Relaxed structures from a DFT study of Sn on Rh's site at the top of the slip by 1/6[11-2] on (111) in Rh (Fm-3m)

They can include metastable forms and reference structures, such as a clean host or a free molecule. Learned potentials proposed many of the starting structures, and made any amorphous part.

A guest at one site (Rh119Sn), relaxed in r2SCAN with the slip held:
120
Lattice="8.0634 -4.6554 0 0 9.3109 0 -0.5913 1.2104 22.0072" pbc="T T T"
Rh 5.377 -1.553 1.063
Rh 1.344 0.776 1.062
Rh 4.031 0.776 1.064
Rh 6.719 0.775 1.063
Rh -0.002 3.104 1.065
Rh 2.688 3.104 1.064
Rh 5.377 3.104 1.065
Rh 1.344 5.432 1.063
Rh 4.031 5.432 1.061
Rh 6.72 5.431 1.062
Rh -0.001 7.759 1.06
Rh 2.688 7.759 1.066
Rh 4.031 -0.777 3.252
Rh 6.718 -0.775 3.259
Rh 0 1.553 3.251
Rh 2.688 1.552 3.258
Rh 5.375 1.553 3.252
Rh 1.344 3.879 3.253
Rh 4.033 3.88 3.251
Rh 6.72 3.879 3.257
Rh 0 6.207 3.254
Rh 2.688 6.207 3.258
Rh 5.376 6.207 3.254
Rh 1.345 8.534 3.251
Rh 2.688 0 5.447
Rh 5.386 -0.004 5.433
Rh 1.344 2.328 5.448
Rh 4.034 2.328 5.447
Rh 6.718 2.323 5.45
Rh 2.689 4.668 5.433
Rh 5.371 4.656 5.449
Rh 4.033 6.988 5.45
Rh -0.014 9.303 5.426
Rh 6.722 -2.332 5.451
Rh 0.005 4.654 5.45
Rh 1.342 6.987 5.451
Rh 5.381 -1.552 7.64
Rh 1.325 0.765 7.601
Rh 4.047 0.766 7.618
Rh 6.723 0.773 7.641
Rh 0.002 3.104 7.645
Rh 2.686 3.124 7.616
Rh 5.373 3.102 7.646
Rh 1.347 5.435 7.639
Rh 4.032 5.435 7.64
Rh 6.717 5.427 7.638
Rh -0.004 7.758 7.639
Rh 2.689 7.761 7.645
Rh 4.043 -0.819 9.835
Rh 6.711 -0.774 9.834
Rh -0.031 1.559 9.827
Rh 5.412 1.559 9.837
Rh 1.312 3.91 9.831
Rh 4.056 3.909 9.836
Rh 6.725 3.883 9.829
Rh 0.001 6.208 9.831
Rh 2.686 6.199 9.832
Rh 5.377 6.209 9.83
Rh 1.334 8.503 9.829
Sn 2.69 1.553 9.87
Rh 4.783 -1.897 12.123
Rh 7.466 -1.887 12.12
Rh 0.749 0.433 12.113
Rh 6.13 0.435 12.122
Rh 4.782 2.761 12.129
Rh 7.47 2.762 12.115
Rh 0.749 5.09 12.122
Rh 3.442 5.092 12.12
Rh 6.128 5.088 12.115
Rh 2.098 7.41 12.12
Rh 3.465 0.407 12.165
Rh 2.086 2.796 12.162
Rh 7.474 -3.444 14.3
Rh 3.438 -1.128 14.325
Rh 6.125 -1.119 14.305
Rh 2.096 1.211 14.303
Rh 4.79 1.213 14.317
Rh 7.471 1.213 14.304
Rh 0.743 3.541 14.324
Rh 3.444 3.54 14.316
Rh 6.131 3.54 14.304
Rh 2.094 5.864 14.304
Rh 4.786 5.864 14.305
Rh 0.755 8.196 14.3
Rh 6.129 -2.67 16.494
Rh 2.095 -0.341 16.497
Rh 4.786 -0.342 16.498
Rh 7.472 -0.341 16.493
Rh 0.752 1.985 16.497
Rh 3.44 1.986 16.496
Rh 6.129 1.988 16.498
Rh 2.097 4.315 16.498
Rh 4.787 4.315 16.498
Rh 7.471 4.314 16.492
Rh 0.752 6.642 16.493
Rh 3.44 6.641 16.493
Rh 4.784 -1.894 18.687
Rh 7.471 -1.893 18.687
Rh 0.752 0.434 18.687
Rh 3.441 0.434 18.688
Rh 6.129 0.434 18.688
Rh 2.097 2.762 18.688
Rh 4.784 2.763 18.688
Rh 7.473 2.763 18.687
Rh 0.752 5.09 18.688
Rh 3.441 5.091 18.688
Rh 6.129 5.09 18.688
Rh 2.096 7.417 18.689
Rh 7.472 -3.445 20.878
Rh 3.44 -1.117 20.88
Rh 6.129 -1.117 20.879
Rh 2.096 1.211 20.878
Rh 4.784 1.211 20.881
Rh 7.472 1.211 20.879
Rh 0.754 3.538 20.878
Rh 3.44 3.537 20.879
Rh 6.128 3.538 20.879
Rh 2.096 5.866 20.878
Rh 4.784 5.866 20.879
Rh 0.753 8.193 20.88

A guest at one site (Rh119Sn), relaxed in r2SCAN with the slip held:
120
Lattice="8.0634 -4.6554 0 0 9.3109 0 -0.5913 1.2104 22.0072" pbc="T T T"
Rh 5.374 -1.551 1.064
Rh 1.344 0.776 1.061
Rh 4.032 0.777 1.057
Rh 6.72 0.776 1.061
Rh 0 3.104 1.056
Rh 2.688 3.104 1.057
Rh 5.377 3.104 1.065
Rh 1.344 5.431 1.064
Rh 4.032 5.431 1.06
Rh 6.719 5.432 1.056
Rh 0 7.758 1.055
Rh 2.687 7.758 1.056
Rh 4.041 -0.781 3.237
Rh -0.001 1.552 3.25
Rh 1.345 3.892 3.236
Rh 6.709 3.873 3.235
Rh 1.344 8.535 3.249
Rh 6.725 -0.777 3.255
Rh 5.372 1.548 3.256
Rh 2.688 1.551 3.251
Rh 4.027 3.878 3.256
Rh -0.001 6.211 3.256
Rh 2.69 6.212 3.255
Rh 5.378 6.204 3.255
Rh 2.705 -0.01 5.42
Rh 5.38 -0.005 5.448
Rh 6.715 2.325 5.448
Rh 1.344 2.351 5.419
Rh 0.001 4.66 5.449
Rh 2.686 4.662 5.448
Rh 5.372 4.653 5.447
Rh -0.02 9.298 5.415
Rh 6.723 -2.329 5.455
Rh 4.029 2.326 5.455
Rh 1.345 6.986 5.455
Rh 4.037 6.983 5.451
Rh 5.375 -1.551 7.649
Rh 6.72 0.776 7.646
Rh 5.376 3.104 7.644
Rh 1.345 5.43 7.649
Rh 4.031 5.432 7.646
Rh 6.684 5.43 7.644
Rh -0.018 7.728 7.646
Sn 1.346 0.777 7.67
Rh 4.066 0.775 7.652
Rh -0.016 3.133 7.65
Rh 2.704 3.133 7.65
Rh 2.705 7.731 7.653
Rh 4.026 -0.771 9.84
Rh 6.713 -0.777 9.84
Rh 5.388 1.558 9.834
Rh 1.345 3.873 9.839
Rh 4.043 3.888 9.834
Rh 6.719 3.88 9.826
Rh -0.001 6.196 9.835
Rh 2.684 6.203 9.841
Rh 5.367 6.212 9.834
Rh -0.028 1.555 9.885
Rh 2.729 1.576 9.886
Rh 1.332 8.507 9.888
Rh 4.786 -1.891 12.119
Rh 7.469 -1.881 12.141
Rh 0.759 0.44 12.13
Rh 3.438 0.425 12.133
Rh 6.124 0.44 12.118
Rh 2.088 2.764 12.133
Rh 4.776 2.759 12.117
Rh 7.475 2.763 12.11
Rh 0.754 5.091 12.119
Rh 3.442 5.083 12.118
Rh 6.131 5.092 12.11
Rh 2.107 7.406 12.142
Rh 7.471 -3.446 14.305
Rh 3.442 -1.12 14.312
Rh 6.127 -1.115 14.303
Rh 2.097 1.21 14.308
Rh 4.785 1.211 14.304
Rh 7.472 1.212 14.298
Rh 0.751 3.541 14.311
Rh 3.442 3.539 14.304
Rh 6.129 3.539 14.298
Rh 2.098 5.865 14.303
Rh 4.786 5.865 14.298
Rh 0.75 8.192 14.304
Rh 6.127 -2.669 16.491
Rh 2.097 -0.342 16.494
Rh 4.785 -0.341 16.494
Rh 7.472 -0.34 16.492
Rh 0.753 1.986 16.493
Rh 3.442 1.987 16.491
Rh 6.129 1.987 16.49
Rh 2.096 4.313 16.493
Rh 4.785 4.314 16.491
Rh 7.471 4.313 16.49
Rh 0.752 6.641 16.492
Rh 3.441 6.641 16.492
Rh 4.785 -1.893 18.684
Rh 7.473 -1.893 18.683
Rh 0.752 0.435 18.682
Rh 3.44 0.435 18.686
Rh 6.129 0.435 18.685
Rh 2.096 2.761 18.683
Rh 4.784 2.762 18.685
Rh 7.472 2.762 18.684
Rh 0.753 5.091 18.684
Rh 3.441 5.09 18.685
Rh 6.128 5.09 18.683
Rh 2.097 7.417 18.685
Rh 7.473 -3.445 20.874
Rh 3.441 -1.118 20.875
Rh 6.127 -1.117 20.877
Rh 2.095 1.211 20.875
Rh 4.785 1.21 20.876
Rh 7.473 1.211 20.876
Rh 0.753 3.538 20.875
Rh 3.441 3.538 20.878
Rh 6.127 3.538 20.875
Rh 2.096 5.867 20.875
Rh 4.784 5.865 20.876
Rh 0.752 8.192 20.877

A guest at one site (Rh119Sn), relaxed in r2SCAN with the slip held:
120
Lattice="8.0634 -4.6554 0 0 9.3109 0 -0.5913 1.2104 22.0072" pbc="T T T"
Rh 4.041 0.77 1.042
Rh 1.344 5.445 1.041
Rh 6.709 5.425 1.041
Rh 5.379 -1.556 1.06
Rh 1.344 0.775 1.052
Rh 6.725 0.775 1.061
Rh -0.001 3.104 1.053
Rh 2.688 3.103 1.053
Rh 5.373 3.099 1.061
Rh 4.026 5.43 1.061
Rh -0.002 7.764 1.061
Rh 2.69 7.764 1.061
Rh -0.021 1.539 3.218
Rh 2.708 1.54 3.219
Rh 1.344 3.905 3.217
Rh 4.038 -0.777 3.256
Rh 6.722 -0.778 3.258
Rh 5.38 1.547 3.256
Rh 4.03 3.878 3.259
Rh 6.713 3.878 3.255
Rh 0.001 6.214 3.255
Rh 2.687 6.213 3.255
Rh 5.371 6.203 3.254
Rh 1.344 8.537 3.259
Rh 6.685 -2.327 5.457
Rh 2.707 -0.03 5.458
Rh 5.376 0 5.458
Sn 1.341 2.326 5.454
Rh 4.066 2.328 5.459
Rh 6.72 2.328 5.458
Rh -0.018 4.686 5.455
Rh 2.706 4.686 5.457
Rh 5.375 4.655 5.457
Rh 1.344 6.984 5.458
Rh 4.032 6.982 5.457
Rh -0.017 9.28 5.458
Rh 5.371 -1.546 7.655
Rh 1.344 0.753 7.694
Rh 4.029 0.777 7.653
Rh 6.714 0.776 7.656
Rh -0.017 3.114 7.693
Rh 2.707 3.115 7.691
Rh 5.38 3.108 7.655
Rh 1.344 5.429 7.652
Rh 4.037 5.433 7.655
Rh 6.722 5.433 7.651
Rh 0.001 7.753 7.655
Rh 2.686 7.754 7.657
Rh 4.026 -0.776 9.837
Rh 2.69 1.551 9.847
Rh 5.374 1.557 9.84
Rh 1.343 3.881 9.848
Rh 6.724 3.88 9.836
Rh -0.003 6.203 9.837
Rh 2.692 6.203 9.84
Rh 5.378 6.211 9.836
Rh 6.712 -0.767 9.862
Rh -0.007 1.548 9.851
Rh 4.04 3.885 9.86
Rh 1.349 8.524 9.862
Rh 4.786 -1.894 12.116
Rh 7.473 -1.892 12.126
Rh 0.754 0.434 12.126
Rh 3.442 0.434 12.122
Rh 6.126 0.434 12.118
Rh 2.095 2.762 12.121
Rh 4.785 2.762 12.124
Rh 7.471 2.763 12.116
Rh 0.753 5.091 12.123
Rh 3.44 5.091 12.124
Rh 6.128 5.091 12.114
Rh 2.094 7.416 12.117
Rh 7.47 -3.446 14.3
Rh 3.44 -1.118 14.297
Rh 6.127 -1.117 14.301
Rh 2.098 1.21 14.302
Rh 4.785 1.211 14.301
Rh 7.471 1.21 14.297
Rh 0.754 3.538 14.301
Rh 3.441 3.539 14.301
Rh 6.129 3.539 14.299
Rh 2.097 5.866 14.3
Rh 4.785 5.866 14.3
Rh 0.753 8.193 14.302
Rh 6.128 -2.669 16.488
Rh 2.097 -0.342 16.489
Rh 4.785 -0.342 16.489
Rh 7.473 -0.341 16.487
Rh 0.752 1.987 16.487
Rh 3.44 1.987 16.49
Rh 6.129 1.986 16.488
Rh 2.096 4.313 16.489
Rh 4.784 4.314 16.489
Rh 7.472 4.314 16.489
Rh 0.752 6.642 16.489
Rh 3.44 6.642 16.488
Rh 4.784 -1.894 18.68
Rh 7.472 -1.894 18.679
Rh 0.753 0.434 18.682
Rh 3.441 0.434 18.681
Rh 6.127 0.435 18.682
Rh 2.096 2.762 18.679
Rh 4.785 2.762 18.681
Rh 7.473 2.763 18.68
Rh 0.753 5.09 18.68
Rh 3.442 5.09 18.683
Rh 6.127 5.09 18.679
Rh 2.096 7.419 18.679
Rh 7.472 -3.446 20.868
Rh 3.44 -1.118 20.873
Rh 6.128 -1.117 20.869
Rh 2.097 1.21 20.868
Rh 4.784 1.211 20.877
Rh 7.472 1.211 20.868
Rh 0.753 3.539 20.873
Rh 3.441 3.539 20.869
Rh 6.128 3.538 20.873
Rh 2.097 5.866 20.869
Rh 4.785 5.866 20.877
Rh 0.753 8.193 20.876

A guest at one site (Rh119Sn), relaxed in r2SCAN with the slip held:
120
Lattice="8.0634 -4.6554 0 0 9.3109 0 -0.5913 1.2104 22.0072" pbc="T T T"
Rh 1.324 0.763 1.024
Rh 4.05 0.764 1.024
Rh 2.688 3.128 1.023
Rh 5.382 -1.553 1.06
Rh 6.724 0.771 1.06
Rh 0.003 3.102 1.063
Rh 5.373 3.102 1.064
Rh 1.346 5.438 1.059
Rh 4.03 5.437 1.059
Rh 6.714 5.427 1.06
Rh -0.006 7.758 1.059
Rh 2.688 7.762 1.063
Rh 4.049 -0.806 3.263
Rh 6.719 -0.776 3.262
Rh -0.036 1.552 3.26
Sn 2.688 1.553 3.261
Rh 5.412 1.552 3.263
Rh 1.325 3.909 3.26
Rh 4.05 3.91 3.262
Rh 6.72 3.879 3.262
Rh 0 6.207 3.262
Rh 2.688 6.207 3.262
Rh 5.375 6.207 3.262
Rh 1.326 8.505 3.261
Rh 6.716 -2.323 5.464
Rh 2.688 -0.025 5.501
Rh 5.373 0.002 5.462
Rh 1.325 2.339 5.5
Rh 4.051 2.338 5.502
Rh 6.724 2.332 5.465
Rh -0.007 4.657 5.464
Rh 2.688 4.653 5.46
Rh 5.381 4.657 5.465
Rh 1.345 6.979 5.465
Rh 4.031 6.977 5.465
Rh 0.002 9.313 5.461
Rh 5.37 -1.551 7.655
Rh 1.345 0.777 7.663
Rh 4.032 0.775 7.663
Rh 6.716 0.78 7.655
Rh -0.012 3.109 7.674
Rh 2.687 3.104 7.663
Rh 5.389 3.111 7.676
Rh 1.341 5.426 7.654
Rh 4.033 5.426 7.655
Rh 6.723 5.436 7.655
Rh 2.687 7.745 7.676
Rh 0.006 7.76 7.655
Rh 4.032 -0.777 9.843
Rh 6.72 -0.776 9.836
Rh -0.001 1.55 9.844
Rh 2.689 1.552 9.839
Rh 5.376 1.552 9.843
Rh 1.344 3.88 9.843
Rh 4.032 3.88 9.845
Rh 6.719 3.881 9.835
Rh 0.001 6.207 9.839
Rh 2.687 6.207 9.836
Rh 5.376 6.208 9.839
Rh 1.342 8.535 9.845
Rh 4.784 -1.894 12.117
Rh 7.472 -1.892 12.117
Rh 0.752 0.434 12.118
Rh 3.44 0.434 12.117
Rh 6.129 0.434 12.116
Rh 2.096 2.761 12.115
Rh 4.785 2.763 12.117
Rh 7.472 2.762 12.114
Rh 0.752 5.091 12.117
Rh 3.441 5.091 12.115
Rh 6.129 5.089 12.116
Rh 2.097 7.417 12.119
Rh 7.471 -3.445 14.297
Rh 3.44 -1.118 14.298
Rh 6.129 -1.117 14.298
Rh 2.096 1.211 14.295
Rh 4.784 1.21 14.297
Rh 7.472 1.211 14.297
Rh 0.754 3.538 14.295
Rh 3.439 3.538 14.295
Rh 6.128 3.538 14.297
Rh 2.097 5.866 14.296
Rh 4.785 5.866 14.297
Rh 0.753 8.193 14.298
Rh 6.128 -2.67 16.485
Rh 2.096 -0.343 16.486
Rh 4.786 -0.341 16.485
Rh 7.471 -0.341 16.486
Rh 0.753 1.986 16.484
Rh 3.439 1.986 16.484
Rh 6.129 1.986 16.485
Rh 2.097 4.314 16.484
Rh 4.785 4.314 16.487
Rh 7.471 4.314 16.484
Rh 0.753 6.643 16.484
Rh 3.44 6.643 16.484
Rh 4.784 -1.893 18.678
Rh 7.472 -1.893 18.673
Rh 0.752 0.433 18.673
Rh 3.44 0.434 18.673
Rh 6.128 0.435 18.682
Rh 2.096 2.763 18.677
Rh 4.785 2.763 18.673
Rh 7.472 2.762 18.678
Rh 0.752 5.09 18.673
Rh 3.441 5.09 18.673
Rh 6.129 5.09 18.681
Rh 2.097 7.418 18.681
Rh 7.461 -3.452 20.853
Rh 3.442 -1.112 20.874
Rh 6.131 -1.122 20.873
Rh 2.097 1.211 20.865
Rh 4.795 1.205 20.854
Rh 7.478 1.209 20.873
Rh 0.752 3.539 20.866
Rh 3.441 3.538 20.866
Rh 6.125 3.534 20.873
Rh 2.097 5.879 20.853
Rh 4.779 5.865 20.873
Rh 0.75 8.199 20.873

A guest at one site (Rh119Sn), relaxed in r2SCAN with the slip held:
120
Lattice="8.0634 -4.6554 0 0 9.3109 0 -0.5913 1.2104 22.0072" pbc="T T T"
Rh 5.376 -1.551 1.067
Sn 1.344 0.775 1.067
Rh 4.067 0.776 1.068
Rh 6.721 0.776 1.066
Rh -0.018 3.134 1.066
Rh 2.705 3.133 1.066
Rh 5.376 3.104 1.067
Rh 1.344 5.432 1.066
Rh 4.031 5.431 1.066
Rh 6.684 5.432 1.066
Rh -0.018 7.729 1.067
Rh 2.706 7.729 1.069
Rh 4.029 -0.775 3.266
Rh 6.712 -0.775 3.268
Rh -0.019 1.563 3.304
Rh 2.709 1.565 3.305
Rh 5.38 1.556 3.269
Rh 1.343 3.877 3.264
Rh 4.038 3.881 3.269
Rh 6.722 3.881 3.266
Rh 0.002 6.202 3.268
Rh 2.686 6.2 3.269
Rh 5.371 6.212 3.268
Rh 1.344 8.511 3.305
Rh 6.709 -2.322 5.483
Rh 2.689 -0.001 5.471
Rh 5.372 0.004 5.464
Rh 1.344 2.328 5.471
Rh 4.042 2.334 5.484
Rh 6.725 2.328 5.464
Rh -0.002 4.651 5.463
Rh 2.69 4.65 5.464
Rh 5.379 4.66 5.463
Rh 1.344 6.97 5.483
Rh 4.026 6.985 5.464
Rh 0 9.311 5.472
Rh 5.376 -1.552 7.652
Rh 1.344 0.776 7.655
Rh 4.033 0.775 7.661
Rh 6.72 0.776 7.656
Rh 0 3.105 7.659
Rh 2.689 3.105 7.661
Rh 5.375 3.103 7.653
Rh 1.344 5.431 7.653
Rh 4.031 5.431 7.656
Rh 6.719 5.431 7.66
Rh -0.001 7.758 7.66
Rh 2.688 7.759 7.66
Rh 4.031 -0.778 9.836
Rh 6.719 -0.776 9.837
Rh 0.002 1.552 9.836
Rh 2.688 1.552 9.836
Rh 5.375 1.553 9.838
Rh 1.342 3.88 9.835
Rh 4.033 3.88 9.838
Rh 6.72 3.88 9.835
Rh 0.001 6.206 9.838
Rh 2.688 6.207 9.838
Rh 5.375 6.208 9.837
Rh 1.344 8.535 9.836
Rh 4.785 -1.893 12.113
Rh 7.472 -1.894 12.111
Rh 0.751 0.435 12.111
Rh 3.44 0.436 12.115
Rh 6.129 0.434 12.112
Rh 2.097 2.761 12.113
Rh 4.784 2.762 12.114
Rh 7.472 2.762 12.113
Rh 0.752 5.09 12.113
Rh 3.44 5.09 12.112
Rh 6.128 5.09 12.113
Rh 2.097 7.419 12.113
Rh 7.472 -3.445 14.292
Rh 3.441 -1.118 14.293
Rh 6.126 -1.116 14.295
Rh 2.096 1.211 14.292
Rh 4.785 1.21 14.293
Rh 7.473 1.211 14.293
Rh 0.753 3.538 14.291
Rh 3.443 3.539 14.296
Rh 6.127 3.538 14.292
Rh 2.096 5.867 14.292
Rh 4.784 5.865 14.293
Rh 0.753 8.192 14.294
Rh 6.128 -2.669 16.477
Rh 2.096 -0.342 16.478
Rh 4.784 -0.341 16.485
Rh 7.472 -0.341 16.477
Rh 0.752 1.987 16.482
Rh 3.44 1.987 16.478
Rh 6.128 1.986 16.483
Rh 2.097 4.315 16.478
Rh 4.785 4.314 16.486
Rh 7.472 4.313 16.477
Rh 0.753 6.642 16.485
Rh 3.44 6.642 16.482
Rh 4.788 -1.898 18.678
Rh 7.471 -1.893 18.67
Rh 0.753 0.434 18.67
Rh 3.451 0.428 18.659
Rh 6.134 0.433 18.678
Rh 2.097 2.762 18.67
Rh 4.781 2.758 18.678
Rh 7.47 2.768 18.678
Rh 0.753 5.103 18.658
Rh 3.435 5.089 18.678
Rh 6.117 5.083 18.658
Rh 2.099 7.423 18.679
Rh 7.452 -3.457 20.836
Rh 2.116 1.201 20.837
Rh 0.753 3.562 20.836
Rh 3.447 -1.119 20.872
Rh 6.131 -1.119 20.876
Rh 4.789 1.206 20.873
Rh 7.473 1.216 20.872
Rh 3.438 3.536 20.877
Rh 6.122 3.537 20.872
Rh 2.095 5.871 20.872
Rh 4.779 5.861 20.872
Rh 0.753 8.196 20.876
